Relaxed structures: IrSi on GaSb(110)

The contact is strained to fit the semiconductor's face, in one or more orientations, and the learned potential PET-MAD chose the terminations. DFT then relaxed each cell, with the semiconductor's middle held.

A periodic cell with two interfaces (Ga43Ir36Sb41Si32), relaxed in r2SCAN:
152
Lattice="0 6.1322 0 -13.0083 0 0 -5.4548 -1.092 41.8825" pbc="T T T"
Ga -13.008 0 1.084
Ga -8.672 0 1.084
Ga -4.336 0 1.084
Sb -10.84 1.533 1.084
Sb -6.504 1.533 1.084
Sb -2.168 1.533 1.084
Ga -10.84 3.066 3.252
Ga -6.504 3.066 3.252
Ga -2.168 3.066 3.252
Sb -13.008 4.599 3.252
Sb -8.672 4.599 3.252
Sb -4.336 4.599 3.252
Ga -13.008 0 5.42
Ga -8.672 0 5.42
Ga -4.336 0 5.42
Sb -10.84 1.533 5.42
Sb -6.504 1.533 5.42
Sb -2.168 1.533 5.42
Ga -6.55 3.131 7.518
Ga -2.098 3.128 7.504
Sb -4.325 4.568 7.544
Ga -10.815 3.009 7.694
Sb -12.929 4.642 7.683
Sb -8.715 4.652 7.679
Sb -2.114 1.452 9.528
Sb -6.498 1.5 9.576
Ga -4.335 0.006 9.663
Ga -12.9 0.041 9.939
Ga -8.666 0.013 9.953
Sb -10.788 1.667 10.061
Ga -2.137 3.202 11.422
Ga -6.512 2.978 11.711
Sb -4.361 4.553 11.793
Sb -13.097 4.646 12.183
Sb -8.505 4.617 12.22
Ga -10.798 3.161 12.469
Sb -2.159 1.526 13.473
Sb -6.276 1.162 13.67
Ga -12.361 0.807 14.1
Ga -3.891 5.742 14.121
Ga -9.657 0.404 14.392
Ir -14.147 5.379 14.633
Ir -7.627 5.3 14.727
Ir -10.785 2.481 14.864
Ir -4.297 2.284 15.002
Si -8.541 3.192 15.332
Si -14.982 3.263 15.408
Si -5.899 3.942 15.71
Si -12.437 4.08 15.703
Ir -13.309 1.805 16.223
Ir -6.835 1.752 16.189
Ir -10.078 4.846 16.267
Ir -3.524 4.788 16.321
Si -10.943 0.923 16.803
Si -4.404 0.874 16.834
Si -14.812 0.128 17.127
Si -8.332 0.106 17.12
Ir -9.226 2.338 17.603
Ir -5.983 5.382 17.601
Ir -2.7 2.326 17.656
Ir -12.448 5.417 17.679
Si -6.789 3.13 18.18
Si -13.277 3.171 18.179
Si -10.717 4.003 18.565
Si -4.254 4.009 18.627
Ir -14.845 4.83 19.038
Ir -8.336 4.811 19.02
Ir -11.575 1.778 19.088
Ir -5.061 1.751 19.14
Si -2.676 0.914 19.599
Si -9.127 0.955 19.583
Si -6.599 0.047 20.006
Si -13.1 0.091 19.97
Ir -13.973 2.327 20.465
Ir -10.652 5.407 20.499
Ir -7.409 2.317 20.555
Ir -4.16 5.387 20.578
Si -11.478 3.165 21.001
Si -5.026 3.157 21.082
Si -15.465 3.98 21.432
Si -8.94 3.99 21.412
Ir -13.065 4.822 21.909
Ir -3.266 1.746 22.019
Ir -9.751 1.759 21.979
Ir -6.55 4.835 21.986
Si -13.934 0.887 22.362
Si -7.411 0.91 22.474
Si -11.34 0.124 22.736
Si -4.875 0.126 22.882
Ir -12.219 2.349 23.215
Ir -5.683 2.373 23.408
Ir -15.466 5.383 23.41
Ir -8.981 5.373 23.358
Si -9.851 3.167 23.913
Si -3.388 3.234 23.934
Si -13.77 3.951 24.237
Si -7.322 3.945 24.335
Ir -14.637 1.751 24.507
Ir -8.122 1.72 24.719
Ir -11.449 4.818 24.659
Ir -4.927 4.877 24.842
Si -12.188 0.947 25.078
Si -5.754 0.954 25.341
Si -9.711 0.058 25.624
Si -16.207 0.169 25.555
Ir -7.412 -0.633 26.132
Ir -13.861 -0.42 26.106
Ir -3.997 2.344 26.123
Ir -10.519 2.201 26.251
Ga -12.293 3.851 26.832
Ga -7.962 1.706 27.328
Sb -5.802 3.832 27.417
Ga -15.239 1.194 27.629
Ga -12.394 1.151 27.637
Sb -9.195 4.121 27.606
Sb -14.892 3.821 27.773
Sb -7.601 0.613 29.844
Ga -5.464 5.115 29.771
Sb -16.267 0.473 29.997
Ga -9.722 5.165 30.003
Sb -12.083 0.271 30.081
Ga -14.288 4.896 30.183
Sb -5.461 3.622 32.035
Ga -11.94 1.95 32.142
Ga -7.58 2.04 32.079
Sb -9.78 3.512 32.083
Ga -16.369 2.012 32.157
Sb -14.142 3.397 32.274
Sb -16.332 0.438 34.296
Sb -11.936 0.429 34.308
Sb -7.62 0.472 34.253
Ga -9.773 5.03 34.278
Ga -5.478 5.039 34.283
Ga -14.134 5.071 34.324
Ga -16.295 1.974 36.462
Ga -11.959 1.974 36.462
Ga -7.623 1.974 36.462
Sb -14.127 3.507 36.462
Sb -9.791 3.507 36.462
Sb -5.455 3.507 36.462
Sb -16.295 0.441 38.63
Sb -11.959 0.441 38.63
Sb -7.623 0.441 38.63
Ga -14.127 5.04 38.63
Ga -9.791 5.04 38.63
Ga -5.455 5.04 38.63
Ga -16.295 1.974 40.799
Ga -11.959 1.974 40.799
Ga -7.623 1.974 40.799
Sb -14.127 3.507 40.799
Sb -9.791 3.507 40.799
Sb -5.455 3.507 40.799

A periodic cell with two interfaces (Ga39Ir40Sb37Si32), relaxed in r2SCAN:
148
Lattice="0 6.1322 0 -13.0083 0 0 -4.5483 2.4847 39.0056" pbc="T T T"
Sb -10.84 1.533 1.084
Sb -6.504 1.533 1.084
Sb -2.168 1.533 1.084
Ga -13.008 6.132 1.084
Ga -8.672 6.132 1.084
Ga -4.336 6.132 1.084
Ga -10.84 3.066 3.252
Ga -6.504 3.066 3.252
Ga -2.168 3.066 3.252
Sb -13.008 4.599 3.252
Sb -8.672 4.599 3.252
Sb -4.336 4.599 3.252
Sb -10.84 1.533 5.42
Sb -6.504 1.533 5.42
Sb -2.168 1.533 5.42
Ga -13.008 6.132 5.42
Ga -8.672 6.132 5.42
Ga -4.336 6.132 5.42
Ga -10.859 3.151 7.533
Ga -6.488 3.177 7.538
Sb -13.094 4.518 7.512
Sb -4.252 4.559 7.563
Ga -2.177 2.894 7.678
Sb -8.686 4.67 7.671
Ga -13.051 6.106 9.571
Ga -4.318 6.15 9.646
Sb -10.969 1.597 9.691
Sb -6.403 1.618 9.676
Ga -8.669 6.363 9.767
Sb -2.141 1.574 10.069
Sb -12.153 4.779 11.935
Sb -5.314 4.752 11.937
Ga -11.797 1.774 12.211
Ga -5.538 1.781 12.196
Sb -8.636 6.219 12.474
Ga -2.174 3.124 12.69
Ga -8.613 3.187 12.824
Ga -2.17 6.321 12.802
Ir -12.931 3.217 13.917
Ir -6.394 6.221 13.924
Ir -12.924 6.324 13.923
Ir -3.77 1.682 14.017
Ir -6.408 3.282 14.009
Ir -10.258 4.732 13.965
Ir -3.686 4.734 13.978
Ir -10.165 1.643 14.051
Si -14.489 1.707 14.939
Si -14.445 4.757 14.93
Si -7.889 1.676 14.982
Si -7.973 4.759 14.99
Si -11.16 3.193 15.666
Si -4.648 3.213 15.697
Si -11.175 6.278 15.68
Si -4.655 6.275 15.677
Ir -13.416 3.207 16.719
Ir -13.42 6.29 16.719
Ir -6.919 6.273 16.742
Ir -9.594 1.67 16.802
Ir -3.101 1.679 16.787
Ir -6.911 3.219 16.78
Ir -9.629 4.744 16.755
Ir -3.097 4.747 16.759
Si -11.875 1.68 17.767
Si -5.374 1.677 17.783
Si -11.895 4.747 17.76
Si -5.368 4.748 17.779
Si -15.136 3.212 18.495
Si -8.633 3.204 18.512
Si -15.132 6.281 18.494
Si -8.629 6.276 18.506
Ir -12.878 3.214 19.515
Ir -10.174 4.741 19.529
Ir -3.668 4.748 19.544
Ir -12.872 6.276 19.502
Ir -6.365 6.273 19.526
Ir -10.185 1.673 19.559
Ir -3.672 1.679 19.558
Ir -6.373 3.208 19.555
Si -14.419 1.679 20.577
Si -7.917 1.671 20.591
Si -14.423 4.749 20.575
Si -7.913 4.74 20.59
Si -11.167 3.207 21.306
Si -4.667 3.214 21.323
Si -11.176 6.271 21.302
Si -4.674 6.282 21.318
Ir -9.633 1.669 22.34
Ir -3.127 1.686 22.339
Ir -13.437 3.227 22.296
Ir -6.934 3.192 22.331
Ir -9.634 4.741 22.315
Ir -3.134 4.753 22.329
Ir -13.452 6.277 22.262
Ir -6.947 6.269 22.294
Si -11.909 1.678 23.391
Si -5.383 1.659 23.43
Si -5.403 4.737 23.422
Si -11.878 4.751 23.407
Si -8.576 3.126 24.145
Si -15.068 3.263 24.128
Si -15.102 6.322 24.129
Si -8.626 6.245 24.153
Ir -12.867 6.297 25.028
Ir -10.192 1.643 25.137
Ir -3.594 1.78 25.126
Ir -12.835 3.216 25.095
Ir -6.339 3.161 25.137
Ir -10.105 4.628 25.093
Ir -3.63 4.786 25.127
Ir -6.389 6.242 25.072
Ga -14.355 1.7 26.448
Ga -7.989 7.746 26.418
Sb -14.403 4.787 26.66
Sb -7.796 4.695 26.756
Ga -11.147 6.111 26.847
Ga -4.637 6.411 26.822
Sb -11.095 3.145 27.133
Sb -4.547 3.262 27.138
Sb -8.737 7.359 29.195
Sb -13.387 7.466 29.225
Ga -11.104 5.999 29.25
Ga -6.988 5.393 29.368
Ga -15.113 5.509 29.378
Sb -4.574 6.583 29.404
Ga -4.532 2.401 31.335
Sb -11.042 4.197 31.309
Ga -13.166 2.588 31.497
Ga -8.931 2.551 31.456
Sb -6.721 3.912 31.499
Sb -15.372 3.956 31.47
Ga -15.388 5.551 33.586
Ga -11.052 5.551 33.586
Ga -6.716 5.551 33.586
Sb -13.22 7.084 33.586
Sb -8.884 7.084 33.586
Sb -4.548 7.084 33.586
Ga -13.22 2.485 35.754
Ga -8.884 2.485 35.754
Ga -4.548 2.485 35.754
Sb -15.388 4.018 35.754
Sb -11.052 4.018 35.754
Sb -6.716 4.018 35.754
Ga -15.388 5.551 37.922
Ga -11.052 5.551 37.922
Ga -6.716 5.551 37.922
Sb -13.22 7.084 37.922
Sb -8.884 7.084 37.922
Sb -4.548 7.084 37.922

A periodic cell with two interfaces (Ga37Ir49Sb37Si42), relaxed in r2SCAN:
165
Lattice="0 6.1322 0 -13.0083 0 0 -6.4979 -0.3606 41.5808" pbc="T T T"
Ga -13.008 0 1.084
Ga -8.672 0 1.084
Ga -4.336 0 1.084
Sb -10.84 1.533 1.084
Sb -6.504 1.533 1.084
Sb -2.168 1.533 1.084
Ga -10.84 3.066 3.252
Ga -6.504 3.066 3.252
Ga -2.168 3.066 3.252
Sb -13.008 4.599 3.252
Sb -8.672 4.599 3.252
Sb -4.336 4.599 3.252
Ga -13.008 0 5.42
Ga -8.672 0 5.42
Ga -4.336 0 5.42
Sb -10.84 1.533 5.42
Sb -6.504 1.533 5.42
Sb -2.168 1.533 5.42
Ga -6.571 3.181 7.455
Sb -13.033 4.443 7.486
Ga -10.814 3.019 7.649
Sb -4.346 4.639 7.6
Sb -8.707 4.67 7.602
Ga -2.228 2.973 7.689
Ga -12.954 -0.077 9.5
Ga -8.407 0.077 9.795
Ga -4.419 0.052 9.817
Sb -10.775 1.398 9.82
Sb -2.078 1.432 9.918
Sb -6.004 2.319 9.863
Ir -6.516 0.218 11.425
Sb -9.55 4.382 11.725
Sb -3.339 4.387 11.745
Ga -6.422 3.974 11.898
Sb -12.96 4.668 11.915
Ga -11.178 1.42 12.527
Ga -14.688 1.561 12.711
Si -7.937 1.368 12.909
Si -5.107 1.368 12.954
Ir -14.808 5.286 13.709
Ir -11.077 5.286 13.68
Ir -12.786 2.848 13.76
Ir -9.5 2.831 13.84
Ir -3.562 2.826 13.813
Ir -8.073 5.341 13.815
Ir -4.99 5.33 13.791
Ir -6.565 2.897 14.098
Si -12.945 0.533 14.592
Si -3.296 0.635 14.766
Si -9.694 0.667 14.839
Si -6.519 0.594 15.051
Si -14.582 3.625 15.438
Si -11.337 3.699 15.521
Si -4.862 3.665 15.736
Si -8.167 3.715 15.757
Ir -12.943 2.214 16.518
Ir -14.547 5.862 16.488
Ir -11.405 5.885 16.52
Ir -3.143 2.233 16.583
Ir -9.826 2.257 16.648
Ir -4.769 5.899 16.626
Ir -8.222 5.917 16.676
Ir -6.535 2.254 16.793
Si -12.99 4.397 17.525
Si -3.134 4.443 17.56
Si -9.825 4.463 17.654
Si -6.484 4.548 17.68
Si -14.579 1.356 18.3
Si -11.409 1.358 18.368
Si -4.823 1.425 18.417
Si -8.134 1.436 18.5
Ir -14.572 5.303 19.323
Ir -13.021 2.8 19.363
Ir -9.838 2.814 19.425
Ir -3.145 2.826 19.378
Ir -11.455 5.293 19.352
Ir -8.166 5.327 19.438
Ir -4.756 5.334 19.393
Ir -6.442 2.857 19.484
Si -13.015 0.629 20.392
Si -9.788 0.597 20.415
Si -6.455 0.582 20.407
Si -3.183 0.64 20.375
Si -14.651 3.685 21.161
Si -11.362 3.655 21.196
Si -8.066 3.669 21.201
Si -4.862 3.701 21.177
Ir -14.673 5.906 22.117
Ir -11.375 5.905 22.122
Ir -16.291 2.252 22.196
Ir -13.038 2.265 22.16
Ir -9.68 2.251 22.201
Ir -8.04 5.87 22.217
Ir -4.853 5.878 22.202
Ir -6.434 2.235 22.251
Si -13.015 4.477 23.113
Si -16.26 4.441 23.189
Si -9.714 4.48 23.164
Si -6.457 4.439 23.276
Si -14.645 1.405 23.929
Si -11.352 1.429 23.912
Si -8.067 1.378 24.018
Si -4.876 1.358 24.033
Ir -11.394 5.314 24.846
Ir -13.008 2.839 24.929
Ir -14.613 5.306 24.862
Ir -16.244 2.816 25.008
Ir -9.726 2.825 24.982
Ir -8.123 5.291 25.015
Ir -4.808 5.28 25.024
Ir -6.464 2.793 25.07
Si -12.992 0.641 25.862
Si -9.785 0.612 25.926
Si -16.187 0.621 25.968
Si -6.475 0.527 26.1
Si -14.558 3.731 26.698
Si -11.408 3.725 26.667
Si -8.208 3.65 26.867
Si -4.76 3.638 26.899
Ir -14.489 -0.217 27.61
Ir -11.47 -0.222 27.59
Ir -8.397 -0.226 27.759
Ir -4.578 -0.226 27.772
Ir -15.983 2.242 27.837
Ir -12.976 2.218 27.767
Ir -9.976 2.239 27.811
Ir -6.499 2.246 27.805
Ga -6.492 4.622 28.774
Ga -12.973 4.399 28.888
Ga -16.032 4.45 29.026
Ga -9.94 4.439 29.012
Sb -8.2 1.495 29.672
Sb -4.778 1.511 29.666
Sb -14.535 1.248 29.797
Sb -11.419 1.234 29.778
Sb -15.327 4.277 31.733
Sb -10.679 4.266 31.722
Sb -6.497 4.391 31.692
Ga -13.008 2.913 31.9
Ga -17.466 2.771 32.093
Ga -8.534 2.768 32.092
Sb -13 1.186 33.95
Ga -6.497 5.716 33.986
Ga -15.172 5.774 33.96
Ga -10.831 5.767 33.953
Sb -17.369 1.108 34.076
Sb -8.636 1.106 34.076
Ga -17.338 2.705 36.161
Ga -13.002 2.705 36.161
Ga -8.666 2.705 36.161
Sb -15.17 4.238 36.161
Sb -10.834 4.238 36.161
Sb -6.498 4.238 36.161
Sb -17.338 1.172 38.329
Sb -13.002 1.172 38.329
Sb -8.666 1.172 38.329
Ga -15.17 5.772 38.329
Ga -10.834 5.772 38.329
Ga -6.498 5.772 38.329
Ga -17.338 2.705 40.497
Ga -13.002 2.705 40.497
Ga -8.666 2.705 40.497
Sb -15.17 4.238 40.497
Sb -10.834 4.238 40.497
Sb -6.498 4.238 40.497

A periodic cell with two interfaces (Ga27Ir32Sb26Si31), relaxed in r2SCAN:
116
Lattice="0 6.1322 0 -8.6722 0 0 -4.5329 1.4989 45.5108" pbc="T T T"
Sb -6.504 1.533 1.084
Sb -2.168 1.533 1.084
Ga -8.672 6.132 1.084
Ga -4.336 6.132 1.084
Ga -6.504 3.066 3.252
Ga -2.168 3.066 3.252
Sb -8.672 4.599 3.252
Sb -4.336 4.599 3.252
Sb -6.504 1.533 5.42
Sb -2.168 1.533 5.42
Ga -8.672 6.132 5.42
Ga -4.336 6.132 5.42
Sb -8.65 4.562 7.543
Ga -2.181 3.116 7.57
Sb -4.384 4.587 7.581
Ga -6.523 2.998 7.676
Sb -2.037 1.542 9.683
Ga -8.604 6.003 9.719
Ga -4.251 6.22 9.65
Sb -6.52 1.498 9.979
Sb -3.553 4.785 11.749
Ga -3.326 2.151 11.957
Sb -9.344 4.987 12.083
Ga -7.285 1.899 12.597
Ir -8.586 3.453 14.123
Ir -8.59 6.451 14.141
Ir -4.263 1.871 14.202
Ir -4.219 4.951 14.265
Si -6.111 3.485 14.384
Si -6.117 6.417 14.38
Si -2.319 3.411 14.79
Si -2.323 6.491 14.761
Si -9.074 1.885 15.897
Si -9.076 4.953 15.947
Si -5.295 1.883 16.398
Si -5.288 4.95 16.451
Ir -2.792 1.877 16.638
Ir -7.16 3.412 16.625
Ir -7.153 6.49 16.633
Ir -2.785 4.956 16.676
Ir -9.176 1.884 18.362
Ir -4.859 3.403 18.365
Ir -9.167 4.947 18.38
Ir -4.856 6.491 18.367
Si -2.365 3.414 18.559
Si -2.364 6.482 18.563
Si -7.259 3.412 19.048
Si -7.258 6.481 19.05
Si -5.338 1.88 20.143
Si -5.33 4.947 20.136
Si -10.21 1.879 20.591
Si -10.211 4.947 20.596
Ir -7.737 1.88 20.832
Ir -3.398 3.412 20.801
Ir -7.73 4.945 20.836
Ir -3.399 6.481 20.803
Ir -9.768 3.412 22.526
Ir -9.775 6.477 22.524
Ir -5.441 1.88 22.56
Ir -5.435 4.944 22.564
Si -7.293 3.414 22.783
Si -7.295 6.475 22.779
Si -3.494 3.41 23.218
Si -3.502 6.478 23.23
Si -10.248 1.88 24.315
Si -10.241 4.943 24.317
Si -6.467 1.88 24.816
Si -6.456 4.942 24.833
Ir -3.976 1.89 24.991
Ir -8.337 3.412 24.997
Ir -3.957 4.932 24.991
Ir -8.347 6.476 24.98
Ir -10.362 1.884 26.72
Ir -6.038 3.408 26.701
Ir -10.33 4.939 26.733
Ir -6.047 6.482 26.658
Si -3.549 6.477 26.905
Si -3.537 3.414 26.964
Si -8.415 6.496 27.434
Si -8.429 3.386 27.481
Si -6.507 4.947 28.552
Ga -6.54 1.908 28.804
Si -11.424 1.805 28.977
Si -11.369 5.028 28.969
Ir -4.578 6.431 29.092
Ir -9.023 1.838 29.246
Ir -4.511 3.44 29.165
Ir -8.93 4.971 29.244
Ga -10.344 3.426 30.739
Sb -8.169 6.517 31.267
Ga -5.516 3.684 31.391
Sb -5.279 6.307 31.605
Sb -11.008 3.014 33.367
Ga -8.915 1.395 33.63
Ga -4.601 1.612 33.705
Sb -6.81 3.065 33.663
Ga -11.003 4.529 35.638
Ga -6.683 4.635 35.774
Sb -8.88 6.09 35.812
Sb -4.478 6.099 35.762
Ga -8.885 1.526 37.944
Ga -4.514 1.495 37.93
Sb -6.691 3.034 37.91
Sb -11.044 3.052 37.881
Ga -11.037 4.565 40.091
Ga -6.701 4.565 40.091
Sb -8.869 6.098 40.091
Sb -4.533 6.098 40.091
Ga -8.869 1.499 42.259
Ga -4.533 1.499 42.259
Sb -11.037 3.032 42.259
Sb -6.701 3.032 42.259
Ga -11.037 4.565 44.427
Ga -6.701 4.565 44.427
Sb -8.869 6.098 44.427
Sb -4.533 6.098 44.427
